Relaxed surfaces of SiNi2Zn3 (Fd-3m)

Miller indices refer to the conventional cell with roughly a = 10.6 Å. A slab's termination, or an adsorbate's site, needn't be the most stable one. Unless it was free, the lattice is the bulk crystal's, which may come from another functional.

A (100) slab (16 Ni, 8 Si and 24 Zn atoms), relaxed in RPBE with the first 31 atoms held:
48
Lattice="7.6632 0 0 0 7.6632 0 0 0 24.1365" pbc="T T F"
Zn 5.747 3.832 6.108
Ni 5.747 1.265 6.173
Ni 5.747 6.398 6.173
Si 0.005 0 6.345
Si 3.827 0 6.345
Ni 1.916 1.28 6.843
Zn 1.916 3.832 6.813
Ni 1.916 6.383 6.843
Zn 4.139 2.387 7.663
Zn 7.356 2.387 7.663
Zn 4.139 5.276 7.663
Zn 7.356 5.276 7.663
Zn 5.747 0 8.5
Ni 0.595 0 8.703
Ni 3.237 0 8.703
Si 1.916 1.916 9.123
Si 1.916 5.747 9.123
Ni 0.595 3.832 9.544
Ni 3.237 3.832 9.544
Zn 5.747 3.832 9.797
Zn 4.313 1.434 10.478
Zn 7.182 1.434 10.478
Zn 4.313 6.229 10.478
Zn 7.182 6.229 10.478
Zn 1.916 0 11.159
Ni 1.916 2.51 11.412
Ni 1.916 5.153 11.412
Si 0 3.832 11.832
Si 3.832 3.832 11.832
Ni 5.747 2.51 12.253
Ni 5.747 5.153 12.253
Zn 5.747 0 12.535
Zn 0.441 1.39 13.108
Zn 3.391 1.39 13.108
Zn 0.441 6.273 13.108
Zn 3.391 6.273 13.108
Zn 1.916 3.832 13.795
Ni 4.461 3.832 14.149
Ni 7.034 3.832 14.149
Si 5.747 1.908 14.651
Si 5.747 5.756 14.651
Ni 4.445 0 14.953
Ni 7.05 0 14.953
Zn 1.916 0 15.528
Zn 0.57 2.249 15.701
Zn 3.261 2.249 15.701
Zn 0.57 5.414 15.701
Zn 3.261 5.414 15.701

A (100) slab (16 Ni, 8 Si and 24 Zn atoms), relaxed in RPBE with the first 31 atoms held:
48
Lattice="7.6632 0 0 0 7.6632 0 0 0 24.1365" pbc="T T F"
Zn 0.57 2.248 5.938
Zn 3.261 2.248 5.938
Zn 0.57 5.415 5.938
Zn 3.261 5.415 5.938
Zn 1.916 0 6.109
Ni 4.446 0 6.689
Ni 7.049 0 6.689
Si 5.747 1.907 6.99
Si 5.747 5.756 6.99
Ni 4.461 3.832 7.488
Ni 7.033 3.832 7.488
Zn 1.916 3.832 7.843
Zn 0.441 1.39 8.53
Zn 3.39 1.39 8.53
Zn 0.441 6.274 8.53
Zn 3.39 6.274 8.53
Zn 5.747 0 9.13
Ni 5.747 2.51 9.384
Ni 5.747 5.153 9.384
Si 0 3.832 9.804
Si 3.832 3.832 9.804
Ni 1.916 2.51 10.225
Ni 1.916 5.153 10.225
Zn 1.916 0 10.478
Zn 4.313 1.434 11.159
Zn 7.182 1.434 11.159
Zn 4.313 6.229 11.159
Zn 7.182 6.229 11.159
Zn 5.747 3.832 11.84
Ni 0.595 3.832 12.093
Ni 3.237 3.832 12.093
Si 1.916 1.947 12.57
Si 1.916 5.717 12.57
Ni 0.601 0 12.899
Ni 3.231 0 12.899
Zn 5.747 0 13.134
Zn 4.136 2.393 13.98
Zn 7.359 2.393 13.98
Zn 4.136 5.27 13.98
Zn 7.359 5.27 13.98
Ni 1.916 1.277 14.814
Ni 1.916 6.387 14.814
Zn 1.916 3.832 14.941
Si 0.001 0 15.275
Si 3.83 0 15.275
Ni 5.747 1.266 15.462
Zn 5.747 3.832 15.517
Ni 5.747 6.397 15.462

A (100) slab with H added as an adsorbate (1 H, 16 Ni, 8 Si and 24 Zn atoms), relaxed in RPBE with the first 31 atoms held:
49
Lattice="7.6632 0 0 0 7.6632 0 0 0 24.1365" pbc="T T F"
Zn 0.57 2.248 5.938
Zn 3.261 2.248 5.938
Zn 0.57 5.415 5.938
Zn 3.261 5.415 5.938
Zn 1.916 0 6.109
Ni 4.446 0 6.689
Ni 7.049 0 6.689
Si 5.747 1.907 6.99
Si 5.747 5.756 6.99
Ni 4.461 3.832 7.488
Ni 7.033 3.832 7.488
Zn 1.916 3.832 7.843
Zn 0.441 1.39 8.53
Zn 3.39 1.39 8.53
Zn 0.441 6.274 8.53
Zn 3.39 6.274 8.53
Zn 5.747 0 9.13
Ni 5.747 2.51 9.384
Ni 5.747 5.153 9.384
Si 0 3.832 9.804
Si 3.832 3.832 9.804
Ni 1.916 2.51 10.225
Ni 1.916 5.153 10.225
Zn 1.916 0 10.478
Zn 4.313 1.434 11.159
Zn 7.182 1.434 11.159
Zn 4.313 6.229 11.159
Zn 7.182 6.229 11.159
Zn 5.747 3.832 11.84
Ni 0.595 3.832 12.093
Ni 3.237 3.832 12.093
Si 1.916 1.928 12.529
Si 1.916 5.745 12.54
Ni 0.6 0.017 12.906
Ni 3.232 0.017 12.906
Zn 5.747 7.596 13.124
Zn 4.231 2.335 13.859
Zn 7.264 2.335 13.859
Zn 4.153 5.281 13.966
Zn 7.341 5.281 13.966
Zn 1.916 3.884 14.669
Ni 1.916 1.314 14.842
Ni 1.916 6.415 14.787
Si 0.001 7.655 15.28
Si 3.831 7.655 15.28
Ni 5.747 1.248 15.445
Zn 5.747 3.807 15.507
Ni 5.747 6.377 15.48
H 1.916 2.564 15.826

A (100) slab with H added as an adsorbate (1 H, 16 Ni, 8 Si and 24 Zn atoms), relaxed in RPBE with the first 31 atoms held:
49
Lattice="7.6632 0 0 0 7.6632 0 0 0 24.1365" pbc="T T F"
Zn 0.57 2.248 5.938
Zn 3.261 2.248 5.938
Zn 0.57 5.415 5.938
Zn 3.261 5.415 5.938
Zn 1.916 0 6.109
Ni 4.446 0 6.689
Ni 7.049 0 6.689
Si 5.747 1.907 6.99
Si 5.747 5.756 6.99
Ni 4.461 3.832 7.488
Ni 7.033 3.832 7.488
Zn 1.916 3.832 7.843
Zn 0.441 1.39 8.53
Zn 3.39 1.39 8.53
Zn 0.441 6.274 8.53
Zn 3.39 6.274 8.53
Zn 5.747 0 9.13
Ni 5.747 2.51 9.384
Ni 5.747 5.153 9.384
Si 0 3.832 9.804
Si 3.832 3.832 9.804
Ni 1.916 2.51 10.225
Ni 1.916 5.153 10.225
Zn 1.916 0 10.478
Zn 4.313 1.434 11.159
Zn 7.182 1.434 11.159
Zn 4.313 6.229 11.159
Zn 7.182 6.229 11.159
Zn 5.747 3.832 11.84
Ni 0.595 3.832 12.093
Ni 3.237 3.832 12.093
Si 1.916 1.947 12.559
Si 1.916 5.716 12.559
Ni 0.606 0 12.867
Ni 3.224 0 12.867
Zn 5.747 0 13.108
Zn 4.171 2.391 13.983
Zn 7.324 2.391 13.981
Zn 4.171 5.272 13.983
Zn 7.324 5.273 13.981
Ni 1.916 1.292 14.796
Ni 1.916 6.371 14.796
Zn 1.916 3.832 14.86
Si 0.031 0 15.171
Si 3.803 0 15.17
Ni 5.749 1.225 15.543
Ni 5.749 6.438 15.543
Zn 5.75 3.832 15.601
H 5.76 0 16.652

A (100) slab with H added as an adsorbate (1 H, 16 Ni, 8 Si and 24 Zn atoms), relaxed in RPBE with the first 31 atoms held:
49
Lattice="7.6632 0 0 0 7.6632 0 0 0 24.1365" pbc="T T F"
Zn 0.57 2.248 5.938
Zn 3.261 2.248 5.938
Zn 0.57 5.415 5.938
Zn 3.261 5.415 5.938
Zn 1.916 0 6.109
Ni 4.446 0 6.689
Ni 7.049 0 6.689
Si 5.747 1.907 6.99
Si 5.747 5.756 6.99
Ni 4.461 3.832 7.488
Ni 7.033 3.832 7.488
Zn 1.916 3.832 7.843
Zn 0.441 1.39 8.53
Zn 3.39 1.39 8.53
Zn 0.441 6.274 8.53
Zn 3.39 6.274 8.53
Zn 5.747 0 9.13
Ni 5.747 2.51 9.384
Ni 5.747 5.153 9.384
Si 0 3.832 9.804
Si 3.832 3.832 9.804
Ni 1.916 2.51 10.225
Ni 1.916 5.153 10.225
Zn 1.916 0 10.478
Zn 4.313 1.434 11.159
Zn 7.182 1.434 11.159
Zn 4.313 6.229 11.159
Zn 7.182 6.229 11.159
Zn 5.747 3.832 11.84
Ni 0.595 3.832 12.093
Ni 3.237 3.832 12.093
Si 1.923 1.938 12.551
Si 1.897 5.723 12.573
Ni 0.571 0.011 12.931
Ni 3.213 7.645 12.86
Zn 5.733 7.653 13.136
Zn 7.329 2.379 13.92
Zn 4.161 2.373 13.971
Zn 4.125 5.265 13.978
Zn 7.352 5.265 13.975
Ni 1.933 1.277 14.768
Ni 1.901 6.394 14.83
Zn 1.922 3.82 14.896
Si 3.839 0.004 15.212
Si 0.023 0.039 15.341
Ni 5.752 6.387 15.44
Ni 5.779 1.263 15.505
Zn 5.758 3.822 15.546
H 6.96 1.094 16.563

A (100) slab with CH3 added as an adsorbate (1 C, 3 H, 16 Ni, 8 Si and 24 Zn atoms), relaxed in RPBE with the first 31 atoms held:
52
Lattice="7.6632 0 0 0 7.6632 0 0 0 24.1365" pbc="T T F"
Zn 0.57 2.248 5.938
Zn 3.261 2.248 5.938
Zn 0.57 5.415 5.938
Zn 3.261 5.415 5.938
Zn 1.916 0 6.109
Ni 4.446 0 6.689
Ni 7.049 0 6.689
Si 5.747 1.907 6.99
Si 5.747 5.756 6.99
Ni 4.461 3.832 7.488
Ni 7.033 3.832 7.488
Zn 1.916 3.832 7.843
Zn 0.441 1.39 8.53
Zn 3.39 1.39 8.53
Zn 0.441 6.274 8.53
Zn 3.39 6.274 8.53
Zn 5.747 0 9.13
Ni 5.747 2.51 9.384
Ni 5.747 5.153 9.384
Si 0 3.832 9.804
Si 3.832 3.832 9.804
Ni 1.916 2.51 10.225
Ni 1.916 5.153 10.225
Zn 1.916 0 10.478
Zn 4.313 1.434 11.159
Zn 7.182 1.434 11.159
Zn 4.313 6.229 11.159
Zn 7.182 6.229 11.159
Zn 5.747 3.832 11.84
Ni 0.595 3.832 12.093
Ni 3.237 3.832 12.093
Si 1.916 1.936 12.552
Si 1.916 5.706 12.586
Ni 0.604 7.648 12.895
Ni 3.227 7.648 12.895
Zn 5.747 0.044 13.18
Zn 4.213 2.396 13.939
Zn 7.282 2.396 13.939
Zn 4.174 5.226 14.017
Zn 7.32 5.225 14.017
Ni 1.916 1.286 14.785
Zn 1.916 3.818 14.834
Ni 1.916 6.388 14.815
Si 3.839 0.034 15.247
Si 7.655 0.034 15.247
Ni 5.747 6.437 15.467
Ni 5.747 1.339 15.635
Zn 5.747 3.883 15.777
C 5.744 2.698 17.492
H 5.749 1.598 17.659
H 4.838 3.071 17.988
H 6.644 3.079 17.992

A (100) slab with CH3 added as an adsorbate (1 C, 3 H, 16 Ni, 8 Si and 24 Zn atoms), relaxed in RPBE with the first 31 atoms held:
52
Lattice="7.6632 0 0 0 7.6632 0 0 0 24.1365" pbc="T T F"
Zn 0.57 2.248 5.938
Zn 3.261 2.248 5.938
Zn 0.57 5.415 5.938
Zn 3.261 5.415 5.938
Zn 1.916 0 6.109
Ni 4.446 0 6.689
Ni 7.049 0 6.689
Si 5.747 1.907 6.99
Si 5.747 5.756 6.99
Ni 4.461 3.832 7.488
Ni 7.033 3.832 7.488
Zn 1.916 3.832 7.843
Zn 0.441 1.39 8.53
Zn 3.39 1.39 8.53
Zn 0.441 6.274 8.53
Zn 3.39 6.274 8.53
Zn 5.747 0 9.13
Ni 5.747 2.51 9.384
Ni 5.747 5.153 9.384
Si 0 3.832 9.804
Si 3.832 3.832 9.804
Ni 1.916 2.51 10.225
Ni 1.916 5.153 10.225
Zn 1.916 0 10.478
Zn 4.313 1.434 11.159
Zn 7.182 1.434 11.159
Zn 4.313 6.229 11.159
Zn 7.182 6.229 11.159
Zn 5.747 3.832 11.84
Ni 0.595 3.832 12.093
Ni 3.237 3.832 12.093
Si 1.912 1.93 12.546
Si 1.912 5.734 12.546
Ni 0.603 0 12.898
Ni 3.242 0 12.892
Zn 5.766 0.001 13.126
Zn 7.383 2.348 13.972
Zn 4.12 2.384 13.975
Zn 4.12 5.28 13.975
Zn 7.382 5.314 13.97
Ni 1.903 1.256 14.792
Ni 1.901 6.409 14.793
Zn 1.909 3.832 14.892
Si 3.835 7.662 15.255
Ni 5.786 1.243 15.4
Zn 5.769 3.833 15.446
Ni 5.79 6.423 15.398
Si 0.116 0.004 15.824
C 0.321 0.009 17.756
H 1.382 0.066 18.03
H 7.457 0.87 18.191
H 7.557 6.752 18.181

A (100) slab with CH3 added as an adsorbate (1 C, 3 H, 16 Ni, 8 Si and 24 Zn atoms), relaxed in RPBE with the first 31 atoms held:
52
Lattice="7.6632 0 0 0 7.6632 0 0 0 24.1365" pbc="T T F"
Zn 0.57 2.248 5.938
Zn 3.261 2.248 5.938
Zn 0.57 5.415 5.938
Zn 3.261 5.415 5.938
Zn 1.916 0 6.109
Ni 4.446 0 6.689
Ni 7.049 0 6.689
Si 5.747 1.907 6.99
Si 5.747 5.756 6.99
Ni 4.461 3.832 7.488
Ni 7.033 3.832 7.488
Zn 1.916 3.832 7.843
Zn 0.441 1.39 8.53
Zn 3.39 1.39 8.53
Zn 0.441 6.274 8.53
Zn 3.39 6.274 8.53
Zn 5.747 0 9.13
Ni 5.747 2.51 9.384
Ni 5.747 5.153 9.384
Si 0 3.832 9.804
Si 3.832 3.832 9.804
Ni 1.916 2.51 10.225
Ni 1.916 5.153 10.225
Zn 1.916 0 10.478
Zn 4.313 1.434 11.159
Zn 7.182 1.434 11.159
Zn 4.313 6.229 11.159
Zn 7.182 6.229 11.159
Zn 5.747 3.832 11.84
Ni 0.595 3.832 12.093
Ni 3.237 3.832 12.093
Si 1.916 1.929 12.541
Si 1.916 5.757 12.526
Ni 0.601 0.032 12.912
Ni 3.23 0.032 12.912
Zn 5.747 7.59 13.114
Zn 4.224 2.331 13.866
Zn 7.271 2.331 13.866
Zn 4.154 5.274 13.959
Zn 7.341 5.274 13.959
Zn 1.916 3.844 14.618
Ni 1.916 6.425 14.757
Ni 1.916 1.365 14.924
Si 3.837 7.63 15.258
Si 7.658 7.63 15.258
Ni 5.747 1.225 15.418
Zn 5.747 3.789 15.491
Ni 5.747 6.353 15.48
C 1.916 2.641 16.598
H 1.916 3.737 16.78
H 1.01 2.271 17.09
H 2.822 2.271 17.09
